Relaxed point defects in Ti2AlO (P63/mmc)

Each is one defect in a periodic cell, named by the atoms that it adds and removes. Nearby atoms may have rearranged, and its site needn't be the most stable one. Unless it was free, the lattice is the bulk crystal's, which may come from another functional.

One Al vacancy (Al23O24Ti48, net moment 1 μB), relaxed in r2SCAN:
95
Lattice="-8.6773 -5.0098 0 8.6773 -5.0098 0 0 0 14.1318" pbc="T T T"
O 4.318 -7.518 0.001
O -2.882 -5.016 0.012
O 2.889 -5.014 0.012
O -1.444 -2.5 0.012
O 1.439 -2.485 0.001
O 4.349 -2.511 0.012
Ti -5.749 -6.651 1.261
Ti -2.849 -6.705 1.339
Ti 2.832 -6.693 1.304
Ti 5.767 -6.685 1.316
Ti 0.037 -6.648 1.252
Ti -4.345 -4.22 1.261
Ti -1.439 -4.17 1.327
Ti 1.442 -4.157 1.316
Ti 4.338 -4.184 1.327
Ti 7.222 -4.223 1.252
Ti -0.019 -1.611 1.304
Ti 0.045 -8.376 3.531
Al -4.317 -5.857 3.516
Al -7.187 -5.844 3.531
Al -1.39 -5.848 3.52
Al 1.422 -5.847 3.512
Al 4.321 -5.844 3.525
Al 7.221 -5.823 3.512
Al -5.763 -3.378 3.531
Al -2.887 -3.359 3.524
Al 5.816 -3.387 3.52
Al -0.009 -3.325 3.525
Al 2.912 -3.335 3.524
Ti -2.865 -6.695 5.702
Ti 2.881 -6.691 5.716
Ti -7.194 -4.196 5.744
Ti -1.434 -4.178 5.738
Ti 1.45 -4.172 5.726
Ti 4.347 -4.184 5.738
Ti -2.893 -1.675 5.726
Ti 0.004 -1.654 5.716
Ti -5.763 -6.688 5.754
Ti 0.008 -6.66 5.762
Ti -4.32 -4.19 5.754
Ti 7.218 -4.192 5.762
O -4.318 -7.517 7.062
O -1.44 -7.518 7.061
O 1.455 -7.52 7.064
O -5.769 -5.019 7.074
O -2.88 -5.026 7.062
O 0.01 -4.997 7.068
O 2.893 -5.018 7.056
O 5.779 -5.025 7.068
O -4.338 -2.506 7.058
O -1.439 -2.501 7.056
O 1.447 -2.505 7.058
O 0.009 -0.005 7.064
Ti 0.007 -8.354 8.387
Ti -4.332 -5.848 8.398
Ti -1.44 -5.845 8.391
Ti 1.455 -5.841 8.397
Ti 4.339 -5.849 8.389
Ti -5.776 -3.343 8.393
Ti -2.89 -3.345 8.389
Ti 0.004 -3.338 8.389
Ti 2.898 -3.34 8.389
Ti 5.788 -3.345 8.391
Ti -1.445 -0.844 8.397
Ti 1.453 -0.841 8.393
Al -1.441 -9.184 10.604
Al -2.884 -6.685 10.598
Al 0.002 -6.685 10.604
Al 2.895 -6.69 10.606
Al -7.228 -4.177 10.61
Al -4.339 -4.173 10.61
Al -1.444 -4.173 10.602
Al 1.449 -4.164 10.598
Al 4.338 -4.177 10.602
Al -2.9 -1.678 10.598
Al 0.01 -1.667 10.606
Al 2.891 -1.671 10.61
Ti 0.023 -8.363 12.85
Ti -4.323 -5.854 12.807
Ti 4.324 -5.852 12.812
Ti -1.441 -5.843 12.812
Ti 1.447 -5.828 12.796
Ti -2.898 -3.344 12.821
Ti -0.001 -3.324 12.812
Ti 2.893 -3.333 12.821
Ti 5.786 -3.345 12.812
Ti -1.46 -0.844 12.796
Ti -7.228 -5.817 12.865
Ti -5.807 -3.356 12.865
O -1.433 -7.522 14.121
O 1.442 -7.469 14.098
O -5.752 -5.029 14.126
O 0.002 -4.988 14.123
O 5.767 -5.022 14.123
O 8.635 -5.029 14.098
